Relaxed structures from a DFT study of Si on Ti's site at the coherent twin boundary through the cations on (111) in TiN (Fm-3m)

They can include metastable forms and reference structures, such as a clean host or a free molecule. Learned potentials proposed many of the starting structures, and made any amorphous part.

A guest at one site (N126SiTi125), relaxed in r2SCAN:
252
Lattice="8.9782 0 0 -4.4891 7.7754 0 0 0 34.3876" pbc="T T T"
Ti 1.508 0.867 1.134
Ti 7.48 0.867 1.134
Ti 4.494 6.039 1.134
Ti 4.494 0.868 1.162
Ti 0.005 3.467 1.16
Ti 3.002 3.452 1.162
Ti 5.986 3.452 1.162
Ti -1.481 6.04 1.16
Ti 1.491 6.04 1.16
N 2.995 1.725 2.371
N 5.994 1.725 2.371
N -1.486 4.321 2.365
N 1.496 4.321 2.365
N 4.494 4.322 2.371
N 0.005 6.904 2.365
N 0.005 1.588 2.477
N -3.108 6.98 2.477
N 3.118 6.98 2.478
Ti -1.509 2.621 3.585
Ti 1.519 2.621 3.585
Ti 4.494 2.591 3.579
Ti -2.97 5.152 3.585
Ti 0.005 5.182 3.589
Ti 2.98 5.152 3.585
Si -4.484 7.774 3.601
Ti -1.456 7.774 3.585
Ti 1.466 7.774 3.585
N 1.386 0.796 4.732
N 7.602 0.796 4.732
N 4.494 6.179 4.732
N 4.494 0.868 4.824
N 0.005 3.45 4.822
N 3.003 3.452 4.824
N 5.986 3.452 4.824
N -1.495 6.049 4.822
N 1.505 6.049 4.822
Ti 3.019 1.739 6.027
Ti 5.97 1.739 6.027
Ti -1.487 4.321 6.034
Ti 1.497 4.321 6.034
Ti 4.494 4.294 6.027
Ti 0.005 6.906 6.034
Ti 0.005 1.737 6.068
Ti -2.979 6.905 6.069
Ti 2.989 6.905 6.068
N 2.997 0.005 7.217
N 5.991 0.005 7.217
N 1.507 2.587 7.217
N 4.494 2.591 7.214
N 7.482 2.587 7.217
N 0.005 5.182 7.227
N 3.003 5.18 7.217
N 5.985 5.18 7.217
N -4.484 7.774 7.23
Ti 1.5 0.862 8.516
Ti 4.494 0.862 8.515
Ti 7.488 0.862 8.516
Ti 0.005 3.453 8.515
Ti 2.997 3.455 8.515
Ti 5.991 3.455 8.515
Ti -1.493 6.047 8.515
Ti 1.503 6.047 8.515
Ti 4.494 6.048 8.516
N -1.49 2.59 9.81
N 1.5 2.59 9.81
N 4.494 2.591 9.808
N -2.987 5.184 9.81
N 0.005 5.182 9.811
N 2.997 5.184 9.81
N -4.484 7.774 9.815
N -1.493 7.773 9.81
N 1.503 7.773 9.81
Ti 0.005 1.728 11.007
Ti 3 1.728 11.001
Ti 5.988 1.728 11.001
Ti -1.492 4.318 11.004
Ti 1.502 4.319 11.004
Ti 4.494 4.316 11.001
Ti -2.986 6.91 11.007
Ti 0.005 6.911 11.004
Ti 2.996 6.91 11.007
N 1.502 0.863 12.222
N 4.494 0.863 12.223
N 7.486 0.863 12.222
N 0.005 3.455 12.224
N 2.998 3.455 12.223
N 5.99 3.455 12.223
N -1.491 6.046 12.224
N 1.501 6.046 12.224
N 4.494 6.046 12.222
Ti 2.997 0 13.461
Ti 5.991 0 13.461
Ti -1.491 2.59 13.461
Ti 1.502 2.59 13.461
Ti 4.494 2.591 13.46
Ti -2.989 5.183 13.461
Ti 0.005 5.182 13.46
Ti 2.999 5.183 13.461
Ti -4.484 7.774 13.461
N 0.005 1.727 14.677
N 2.998 1.727 14.677
N 5.99 1.727 14.677
N -1.491 4.319 14.677
N 1.501 4.319 14.677
N 4.494 4.318 14.677
N -2.987 6.91 14.677
N 0.005 6.91 14.677
N 2.998 6.91 14.677
Ti 1.501 0.863 15.894
Ti 4.494 0.863 15.894
Ti 7.487 0.863 15.894
Ti 0.005 3.455 15.896
Ti 2.998 3.455 15.894
Ti 5.991 3.455 15.894
Ti -1.491 6.046 15.896
Ti 1.501 6.046 15.896
Ti 4.494 6.046 15.894
N -1.492 2.591 17.12
N 1.502 2.591 17.12
N 4.494 2.591 17.12
N -2.988 5.182 17.12
N 0.005 5.182 17.12
N 2.998 5.182 17.12
N -4.484 7.774 17.12
N -1.491 7.775 17.12
N 1.501 7.775 17.12
Ti 0.005 1.727 18.345
Ti 2.998 1.727 18.346
Ti 5.991 1.727 18.346
Ti -1.491 4.319 18.345
Ti 1.501 4.319 18.345
Ti 4.494 4.319 18.346
Ti -2.987 6.91 18.345
Ti 0.005 6.91 18.345
Ti 2.997 6.91 18.345
N 1.501 0.863 19.563
N 4.494 0.863 19.563
N 7.487 0.863 19.563
N 0.005 3.454 19.563
N 2.998 3.455 19.563
N 5.991 3.455 19.563
N -1.491 6.046 19.563
N 1.502 6.047 19.563
N 4.494 6.047 19.563
Ti -1.492 2.591 20.778
Ti 1.502 2.591 20.778
Ti 4.494 2.591 20.778
Ti -2.988 5.182 20.778
Ti 0.005 5.182 20.777
Ti 2.998 5.182 20.778
Ti -4.484 7.774 20.778
Ti -1.491 7.775 20.778
Ti 1.501 7.774 20.778
N 0.005 1.727 22.017
N 2.998 1.727 22.017
N 5.991 1.727 22.017
N -1.491 4.319 22.017
N 1.501 4.319 22.017
N 4.494 4.319 22.017
N -2.988 6.91 22.017
N 0.005 6.91 22.017
N 2.998 6.91 22.017
Ti 1.501 0.863 23.24
Ti 4.494 0.863 23.239
Ti 7.487 0.863 23.24
Ti 0.005 3.455 23.239
Ti 2.998 3.455 23.239
Ti 5.99 3.455 23.239
Ti -1.491 6.046 23.239
Ti 1.501 6.046 23.239
Ti 4.494 6.046 23.24
N -1.491 2.591 24.427
N 1.501 2.591 24.427
N 4.494 2.591 24.428
N -2.988 5.182 24.427
N 0.005 5.182 24.427
N 2.998 5.182 24.427
N -4.484 7.774 24.426
N -1.491 7.774 24.427
N 1.501 7.774 24.427
Ti 0.005 1.726 25.721
Ti 2.997 1.726 25.721
Ti 5.991 1.726 25.721
Ti -1.492 4.318 25.723
Ti 1.502 4.318 25.722
Ti 4.494 4.319 25.721
Ti -2.989 6.911 25.721
Ti 0.005 6.911 25.722
Ti 2.999 6.911 25.721
N -1.491 2.59 27.018
N 1.501 2.59 27.018
N 4.494 2.591 27.018
N -2.988 5.183 27.018
N 0.005 5.182 27.017
N 2.998 5.183 27.018
N -4.484 7.774 27.019
N -1.492 7.774 27.018
N 1.502 7.774 27.018
Ti 1.504 0.864 28.209
Ti 4.494 0.863 28.21
Ti 7.484 0.864 28.209
Ti 0.005 3.458 28.21
Ti 2.998 3.455 28.211
Ti 5.991 3.455 28.21
Ti -1.489 6.045 28.21
Ti 1.499 6.045 28.211
Ti 4.494 6.043 28.209
N 0.005 1.724 29.427
N 2.998 1.727 29.431
N 5.99 1.727 29.431
N -1.492 4.318 29.428
N 1.503 4.318 29.428
N 4.494 4.318 29.431
N -2.99 6.911 29.427
N 0.005 6.912 29.428
N 3 6.912 29.427
Ti -1.488 2.595 30.664
Ti 1.498 2.595 30.664
Ti 4.494 2.591 30.666
Ti -2.982 5.184 30.664
Ti 0.005 5.183 30.663
Ti 2.992 5.184 30.664
Ti -4.484 7.774 30.677
Ti -1.49 7.769 30.664
Ti 1.5 7.769 30.664
N 1.504 0.864 31.879
N 4.494 0.865 31.883
N 7.485 0.864 31.879
N 0.005 3.455 31.888
N 2.999 3.454 31.883
N 5.989 3.454 31.883
N -1.491 6.046 31.888
N 1.501 6.046 31.888
N 4.494 6.044 31.879
Ti 0.005 1.721 33.103
Ti 2.986 1.72 33.107
Ti 6.002 1.72 33.108
Ti -1.5 4.314 33.101
Ti 1.51 4.314 33.102
Ti 4.494 4.332 33.108
Ti -2.993 6.913 33.103
Ti 0.005 6.92 33.102
Ti 3.003 6.913 33.102
N -1.486 2.596 34.33
N 1.496 2.596 34.33
N 4.494 2.591 34.316
N -2.98 5.185 34.33
N 0.005 5.182 34.339
N 2.991 5.185 34.33
N -4.484 7.774 34.322
N -1.49 7.767 34.33
N 1.5 7.767 34.33

A guest at one site (N126SiTi125), relaxed in r2SCAN:
252
Lattice="8.9782 0 0 -4.4891 7.7754 0 0 0 34.3876" pbc="T T T"
N 0.115 0.066 0.015
N 2.877 0.065 0.015
N 1.496 2.457 0.015
Si 1.496 0.863 1.133
Ti 4.519 0.863 1.147
Ti 7.451 0.863 1.147
Ti -0.016 3.481 1.147
Ti 3.007 3.481 1.147
Ti 5.985 3.455 1.141
Ti -1.482 6.02 1.147
Ti 1.496 6.046 1.149
Ti 4.474 6.02 1.147
N 0.118 1.658 2.262
N 2.874 1.658 2.262
N -2.993 7.047 2.262
N 5.985 1.732 2.366
N -1.502 4.316 2.366
N 1.496 4.317 2.361
N 4.493 4.316 2.366
N -0.002 6.911 2.361
N 2.994 6.911 2.361
Ti 1.496 2.598 3.596
Ti 4.5 2.597 3.573
Ti 7.47 2.597 3.573
Ti 0.005 5.185 3.568
Ti 2.987 5.185 3.568
Ti 5.985 5.17 3.573
Ti -1.491 7.771 3.596
Ti 1.496 7.768 3.568
Ti 4.482 7.771 3.596
N 1.496 0.863 4.812
N 4.49 0.869 4.803
N 7.48 0.869 4.803
N -0.007 3.452 4.803
N 2.999 3.452 4.803
N 5.985 3.455 4.795
N -1.502 6.042 4.803
N 1.496 6.046 4.813
N 4.494 6.042 4.803
Ti 0.005 1.724 6.027
Ti 2.987 1.724 6.027
Ti 5.985 1.716 6.022
Ti -1.487 4.324 6.022
Ti 1.496 4.309 6.02
Ti 4.479 4.324 6.022
Ti -2.993 6.916 6.027
Ti -0.008 6.915 6.02
Ti 3 6.915 6.021
N 1.496 2.592 7.22
N 4.49 2.592 7.213
N 7.48 2.592 7.213
N -0.001 5.182 7.219
N 2.993 5.182 7.219
N 5.985 5.18 7.213
N -1.496 7.774 7.22
N 1.496 7.775 7.219
N 4.488 7.774 7.22
Ti 1.496 0.863 8.51
Ti 4.49 0.864 8.515
Ti 7.481 0.864 8.515
Ti -0.002 3.455 8.515
Ti 2.994 3.455 8.515
Ti 5.985 3.455 8.513
Ti -1.497 6.045 8.515
Ti 1.496 6.046 8.514
Ti 4.49 6.045 8.515
N -1.497 2.591 9.807
N 1.496 2.592 9.809
N 4.489 2.591 9.807
N -2.993 5.183 9.807
N 0 5.183 9.809
N 2.992 5.183 9.809
N -1.496 7.774 9.809
N 1.496 7.774 9.809
N 4.488 7.774 9.809
Ti 0.001 1.726 10.996
Ti 2.992 1.726 10.996
Ti 5.985 1.727 10.993
Ti -1.496 4.319 10.993
Ti 1.496 4.319 10.995
Ti 4.489 4.319 10.993
Ti -2.993 6.912 10.996
Ti 0 6.91 10.995
Ti 2.992 6.91 10.995
N 1.496 0.863 12.218
N 4.489 0.863 12.217
N 7.482 0.863 12.217
N 0 3.455 12.217
N 2.993 3.455 12.217
N 5.985 3.455 12.216
N -1.497 6.046 12.217
N 1.496 6.047 12.219
N 4.489 6.046 12.217
Ti 5.985 -0.001 13.457
Ti -1.497 2.591 13.458
Ti 1.496 2.591 13.457
Ti 4.489 2.591 13.458
Ti 0 5.183 13.457
Ti 2.993 5.183 13.457
Ti 5.985 5.182 13.458
Ti -4.489 7.775 13.457
Ti -1.497 7.775 13.457
N 0 1.727 14.672
N 2.993 1.727 14.672
N 5.985 1.727 14.672
N -1.496 4.319 14.672
N 1.496 4.319 14.672
N 4.489 4.319 14.672
N -2.993 6.911 14.672
N 0 6.911 14.672
N 2.993 6.911 14.672
Ti 1.496 0.863 15.889
Ti 4.489 0.863 15.888
Ti 7.481 0.863 15.888
Ti -0.001 3.455 15.888
Ti 2.993 3.455 15.888
Ti 5.985 3.455 15.888
Ti -1.497 6.046 15.888
Ti 1.496 6.047 15.889
Ti 4.489 6.046 15.888
N -1.497 2.591 17.115
N 1.496 2.591 17.115
N 4.489 2.591 17.115
N -2.993 5.183 17.115
N 0 5.183 17.115
N 2.993 5.183 17.115
N -4.489 7.775 17.115
N -1.497 7.775 17.115
N 1.496 7.775 17.115
Ti 0 1.727 18.341
Ti 2.992 1.727 18.341
Ti 5.985 1.727 18.341
Ti -1.497 4.319 18.341
Ti 1.496 4.319 18.34
Ti 4.489 4.319 18.341
Ti -2.993 6.911 18.341
Ti 0 6.911 18.34
Ti 2.993 6.911 18.34
N 1.496 0.863 19.557
N 4.489 0.863 19.558
N 7.482 0.863 19.558
N 0 3.455 19.558
N 2.993 3.455 19.558
N 5.985 3.455 19.558
N -1.497 6.047 19.558
N 1.496 6.047 19.558
N 4.489 6.047 19.558
Ti 5.985 -0.001 20.773
Ti -1.497 2.591 20.773
Ti 1.496 2.591 20.773
Ti 4.489 2.591 20.773
Ti -2.993 5.183 20.773
Ti -0.001 5.183 20.773
Ti 2.993 5.183 20.773
Ti -1.496 7.774 20.773
Ti 4.488 7.774 20.773
N 0 1.727 22.012
N 2.993 1.727 22.012
N 5.985 1.727 22.012
N -1.497 4.319 22.012
N 1.496 4.318 22.011
N 4.489 4.319 22.012
N -2.993 6.91 22.012
N -0.001 6.911 22.011
N 2.993 6.911 22.011
Ti 1.496 0.863 23.232
Ti 4.489 0.862 23.233
Ti 7.481 0.862 23.233
Ti 0 3.455 23.233
Ti 2.992 3.455 23.233
Ti 5.985 3.455 23.232
Ti -1.496 6.047 23.233
Ti 1.496 6.047 23.228
Ti 4.488 6.047 23.233
N -1.496 2.591 24.423
N 1.496 2.591 24.423
N 4.488 2.591 24.423
N -2.993 5.183 24.423
N 0 5.183 24.422
N 2.992 5.183 24.422
N -1.497 7.774 24.423
N 1.496 7.774 24.422
N 4.489 7.774 24.423
Ti -0.001 1.727 25.717
Ti 2.993 1.727 25.717
Ti 5.985 1.728 25.72
Ti -1.498 4.318 25.72
Ti 1.496 4.319 25.717
Ti 4.49 4.318 25.72
Ti -2.993 6.91 25.717
Ti 0 6.91 25.717
Ti 2.992 6.91 25.717
N 0.001 0 27.012
N 2.991 0 27.012
N 5.985 -0.001 27.012
N 1.496 2.589 27.012
N 4.489 2.591 27.014
N 7.481 2.591 27.014
N -0.001 5.182 27.012
N 2.993 5.182 27.012
N 5.985 5.182 27.014
Ti 1.496 0.863 28.216
Ti 4.487 0.861 28.198
Ti 7.483 0.861 28.198
Ti 0.002 3.454 28.198
Ti 2.99 3.454 28.198
Ti 5.985 3.455 28.204
Ti -1.496 6.048 28.198
Ti 1.496 6.046 28.198
Ti 4.488 6.048 28.198
N -0.003 1.728 29.42
N 2.995 1.728 29.42
N 5.985 1.727 29.422
N -1.497 4.318 29.422
N 1.496 4.319 29.424
N 4.489 4.318 29.422
N -2.993 6.907 29.42
N 0 6.91 29.424
N 2.991 6.91 29.424
Ti 0.003 0.001 30.662
Ti 2.989 0.001 30.662
Ti 5.985 0.011 30.665
Ti -1.485 2.584 30.666
Ti 1.496 2.587 30.662
Ti 4.476 2.584 30.666
Ti -2.993 5.197 30.666
Ti -0.011 5.177 30.665
Ti 3.002 5.177 30.665
N 1.496 0.863 31.872
N 4.49 0.856 31.88
N 7.48 0.856 31.88
N 0.004 3.459 31.88
N 2.987 3.459 31.88
N 5.985 3.455 31.866
N -1.491 6.049 31.88
N 1.496 6.046 31.886
N 4.482 6.049 31.88
Ti -0.011 1.733 33.064
Ti 3.002 1.733 33.064
Ti 5.985 1.73 33.093
Ti -1.5 4.317 33.093
Ti 1.496 4.331 33.087
Ti 4.492 4.317 33.093
Ti -2.993 6.899 33.064
Ti 0.011 6.904 33.087
Ti 2.981 6.904 33.087
N -1.496 2.59 34.31
N 4.488 2.59 34.31
N -2.993 5.184 34.31
N 0.004 5.185 34.305
N 2.988 5.185 34.305
N 1.496 7.769 34.305
